Relaxed structures: RhNi5In3Sn3

In RhNi5In3Sn3, one Sn atom in 6 (next to 3 In, 4 Ni and 2 Rh) was replaced by Ga or Sb. All runs used one cell of 24 atoms, in which the atoms and the lattice relaxed.

RhNi5In3Sn3 (Pmm2), relaxed in r2SCAN+rVV10:
{"group": "Pmm2", "cell": {"a": 4.363, "b": 5.212, "c": 9.088}, "sites": [["In", "1c", 0.5, 0, 0.1648], ["In", "1c", 0.5, 0, 0.8377], ["In", "1d", 0.5, 0.5, 0.3252], ["Ni", "1a", 0, 0, 0.0007], ["Ni", "2g", 0, 0.2472, 0.2445], ["Ni", "2g", 0, 0.2486, 0.757], ["Rh", "1b", 0, 0.5, 0.5022], ["Sn", "1a", 0, 0, 0.4981], ["Sn", "1b", 0, 0.5, 0.0027], ["Sn", "1d", 0.5, 0.5, 0.6743]]}

RhNi5In3Sn3 (Pmm2), relaxed in HSE06:
{"group": "Pmm2", "cell": {"a": 4.358, "b": 5.244, "c": 9.108}, "sites": [["In", "1c", 0.5, 0, 0.1649], ["In", "1c", 0.5, 0, 0.8367], ["In", "1d", 0.5, 0.5, 0.3264], ["Ni", "1a", 0, 0, 0.0005], ["Ni", "2g", 0, 0.2479, 0.2447], ["Ni", "2g", 0, 0.2498, 0.7568], ["Rh", "1b", 0, 0.5, 0.5028], ["Sn", "1a", 0, 0, 0.4978], ["Sn", "1b", 0, 0.5, 0.003], ["Sn", "1d", 0.5, 0.5, 0.6737]]}

RhNi5In3Sn3 (Pmm2), relaxed in HISS:
{"group": "Pmm2", "cell": {"a": 4.324, "b": 5.223, "c": 9.074}, "sites": [["In", "1c", 0.5, 0, 0.1646], ["In", "1c", 0.5, 0, 0.8366], ["In", "1d", 0.5, 0.5, 0.3263], ["Ni", "1a", 0, 0, 0.0004], ["Ni", "2g", 0, 0.248, 0.2447], ["Ni", "2g", 0, 0.2501, 0.7568], ["Rh", "1b", 0, 0.5, 0.5029], ["Sn", "1a", 0, 0, 0.4975], ["Sn", "1b", 0, 0.5, 0.0032], ["Sn", "1d", 0.5, 0.5, 0.6742]]}

Ga substituting for Sn (next to 3 In, 4 Ni and 2 Rh) in RhNi5In3Sn3 (Pmm2), 1 in 6, relaxed in r2SCAN:
{"group": "Fmm2", "cell": {"a": 8.7, "b": 10.418, "c": 18.188}, "sites": [["Ga", "4a", 0, 0, 0.6649], ["In", "4a", 0, 0, 0.3352], ["In", "4a", 0, 0, 0.8355], ["In", "8c", 0, 0.2459, 0.5835], ["In", "8c", 0, 0.2497, 0.9182], ["Ni", "8b", 0.25, 0.25, 0.0001], ["Ni", "16e", 0.2462, 0.1241, 0.6219], ["Ni", "16e", 0.2498, 0.1263, 0.3774], ["Rh", "8d", 0.2448, 0, 0.7473], ["Sn", "4a", 0, 0, 0.162], ["Sn", "8b", 0.25, 0.25, 0.2502], ["Sn", "8d", 0.2473, 0, 0.499]]}

Ga substituting for Sn (next to 3 In, 4 Ni and 2 Rh) in RhNi5In3Sn3 (Pmm2), 1 in 6, relaxed in PBEsol:
{"group": "Fmm2", "cell": {"a": 8.655, "b": 10.382, "c": 18.091}, "sites": [["Ga", "4a", 0, 0, 0.6649], ["In", "4a", 0, 0, 0.3353], ["In", "4a", 0, 0, 0.8359], ["In", "8c", 0, 0.2462, 0.5835], ["In", "8c", 0, 0.2497, 0.9181], ["Ni", "8b", 0.25, 0.25, 0.0001], ["Ni", "16e", 0.2462, 0.1243, 0.622], ["Ni", "16e", 0.2497, 0.1263, 0.3772], ["Rh", "8d", 0.2447, 0, 0.7474], ["Sn", "4a", 0, 0, 0.162], ["Sn", "8b", 0.25, 0.25, 0.25], ["Sn", "8d", 0.2464, 0, 0.499]]}

Ga substituting for Sn (next to 3 In, 4 Ni and 2 Rh) in RhNi5In3Sn3 (Pmm2), 1 in 6, relaxed in r2SCAN+rVV10:
{"group": "Fmm2", "cell": {"a": 8.662, "b": 10.384, "c": 18.115}, "sites": [["Ga", "4a", 0, 0, 0.6646], ["In", "4a", 0, 0, 0.3353], ["In", "4a", 0, 0, 0.8358], ["In", "8c", 0, 0.2459, 0.5836], ["In", "8c", 0, 0.2497, 0.9182], ["Ni", "8b", 0.25, 0.25, 0.0001], ["Ni", "16e", 0.2463, 0.1241, 0.6219], ["Ni", "16e", 0.2498, 0.1263, 0.3774], ["Rh", "8d", 0.2447, 0, 0.7473], ["Sn", "4a", 0, 0, 0.1619], ["Sn", "8b", 0.25, 0.25, 0.2501], ["Sn", "8d", 0.2472, 0, 0.499]]}

Ga substituting for Sn (next to 3 In, 4 Ni and 2 Rh) in RhNi5In3Sn3 (Pmm2), 1 in 6, relaxed in HSE06:
{"group": "Fmm2", "cell": {"a": 8.667, "b": 10.425, "c": 18.179}, "sites": [["Ga", "4a", 0, 0, 0.666], ["In", "4a", 0, 0, 0.3348], ["In", "4a", 0, 0, 0.8351], ["In", "8c", 0, 0.2454, 0.5837], ["In", "8c", 0, 0.2497, 0.9182], ["Ni", "8b", 0.25, 0.25, 0.0001], ["Ni", "16e", 0.2472, 0.1239, 0.6219], ["Ni", "16e", 0.2499, 0.126, 0.3772], ["Rh", "8d", 0.2454, 0, 0.7473], ["Sn", "4a", 0, 0, 0.1622], ["Sn", "8b", 0.25, 0.25, 0.25], ["Sn", "8d", 0.2473, 0, 0.4989]]}

Ga substituting for Sn (next to 3 In, 4 Ni and 2 Rh) in RhNi5In3Sn3 (Pmm2), 1 in 6, relaxed in HISS:
{"group": "Fmm2", "cell": {"a": 8.602, "b": 10.388, "c": 18.099}, "sites": [["Ga", "4a", 0, 0, 0.6658], ["In", "4a", 0, 0, 0.3349], ["In", "4a", 0, 0, 0.8353], ["In", "8c", 0, 0.2454, 0.5838], ["In", "8c", 0, 0.2498, 0.9182], ["Ni", "8b", 0.25, 0.25, 0.0001], ["Ni", "16e", 0.2474, 0.1237, 0.6219], ["Ni", "16e", 0.2499, 0.126, 0.3773], ["Rh", "8d", 0.2453, 0, 0.7472], ["Sn", "4a", 0, 0, 0.162], ["Sn", "8b", 0.25, 0.25, 0.2501], ["Sn", "8d", 0.2474, 0, 0.4988]]}

Sb substituting for Sn (next to 3 In, 4 Ni and 2 Rh) in RhNi5In3Sn3 (Pmm2), 1 in 6, relaxed in r2SCAN:
{"group": "Fmm2", "cell": {"a": 8.758, "b": 10.465, "c": 18.282}, "sites": [["In", "4a", 0, 0, 0.3365], ["In", "4a", 0, 0, 0.8387], ["In", "8c", 0, 0.2489, 0.4174], ["In", "8c", 0, 0.2492, 0.0803], ["Ni", "8b", 0.25, 0.25, 0.4997], ["Ni", "16e", 0.2489, 0.1255, 0.1217], ["Ni", "16e", 0.2499, 0.1262, 0.8778], ["Rh", "8d", 0.2475, 0, 0.7484], ["Sb", "4a", 0, 0, 0.6619], ["Sn", "4a", 0, 0, 0.1641], ["Sn", "8b", 0.25, 0.25, 0.252], ["Sn", "8d", 0.2475, 0, 0.9982]]}

Sb substituting for Sn (next to 3 In, 4 Ni and 2 Rh) in RhNi5In3Sn3 (Pmm2), 1 in 6, relaxed in PBEsol:
{"group": "Fmm2", "cell": {"a": 8.701, "b": 10.436, "c": 18.181}, "sites": [["In", "4a", 0, 0, 0.3367], ["In", "4a", 0, 0, 0.8389], ["In", "8c", 0, 0.249, 0.4173], ["In", "8c", 0, 0.2491, 0.0806], ["Ni", "8b", 0.25, 0.25, 0.4997], ["Ni", "16e", 0.2494, 0.1256, 0.1217], ["Ni", "16e", 0.2499, 0.1263, 0.8776], ["Rh", "8d", 0.2474, 0, 0.7486], ["Sb", "4a", 0, 0, 0.662], ["Sn", "4a", 0, 0, 0.164], ["Sn", "8b", 0.25, 0.25, 0.2515], ["Sn", "8d", 0.2472, 0, 0.9983]]}

Sb substituting for Sn (next to 3 In, 4 Ni and 2 Rh) in RhNi5In3Sn3 (Pmm2), 1 in 6, relaxed in r2SCAN+rVV10:
{"group": "Fmm2", "cell": {"a": 8.718, "b": 10.431, "c": 18.208}, "sites": [["In", "4a", 0, 0, 0.3367], ["In", "4a", 0, 0, 0.839], ["In", "8c", 0, 0.2489, 0.4173], ["In", "8c", 0, 0.249, 0.0803], ["Ni", "8b", 0.25, 0.25, 0.4997], ["Ni", "16e", 0.2491, 0.1256, 0.1217], ["Ni", "16e", 0.2499, 0.1263, 0.8777], ["Rh", "8d", 0.2473, 0, 0.7485], ["Sb", "4a", 0, 0, 0.6618], ["Sn", "4a", 0, 0, 0.164], ["Sn", "8b", 0.25, 0.25, 0.2519], ["Sn", "8d", 0.2476, 0, 0.9982]]}

Sb substituting for Sn (next to 3 In, 4 Ni and 2 Rh) in RhNi5In3Sn3 (Pmm2), 1 in 6, relaxed in HSE06:
{"group": "Fmm2", "cell": {"a": 8.703, "b": 10.476, "c": 18.276}, "sites": [["In", "4a", 0, 0, 0.3358], ["In", "4a", 0, 0, 0.8381], ["In", "8c", 0, 0.249, 0.4175], ["In", "8c", 0, 0.249, 0.0807], ["Ni", "8b", 0.25, 0.25, 0.4999], ["Ni", "16e", 0.2499, 0.1248, 0.1219], ["Ni", "16e", 0.25, 0.1259, 0.8776], ["Rh", "8d", 0.2472, 0, 0.7481], ["Sb", "4a", 0, 0, 0.662], ["Sn", "4a", 0, 0, 0.1642], ["Sn", "8b", 0.25, 0.25, 0.2523], ["Sn", "8d", 0.2469, 0, 0.998]]}

Sb substituting for Sn (next to 3 In, 4 Ni and 2 Rh) in RhNi5In3Sn3 (Pmm2), 1 in 6, relaxed in HISS:
{"group": "Fmm2", "cell": {"a": 8.617, "b": 10.432, "c": 18.249}, "sites": [["In", "4a", 0, 0, 0.3355], ["In", "4a", 0, 0, 0.8382], ["In", "8c", 0, 0.2486, 0.0808], ["In", "8c", 0, 0.2489, 0.4178], ["Ni", "8b", 0.25, 0.25, 0.4999], ["Ni", "16e", 0.2495, 0.1245, 0.6219], ["Ni", "16e", 0.2499, 0.1257, 0.3776], ["Rh", "8d", 0.2467, 0, 0.748], ["Sb", "4a", 0, 0, 0.6615], ["Sn", "4a", 0, 0, 0.1639], ["Sn", "8b", 0.25, 0.25, 0.2527], ["Sn", "8d", 0.2468, 0, 0.9979]]}
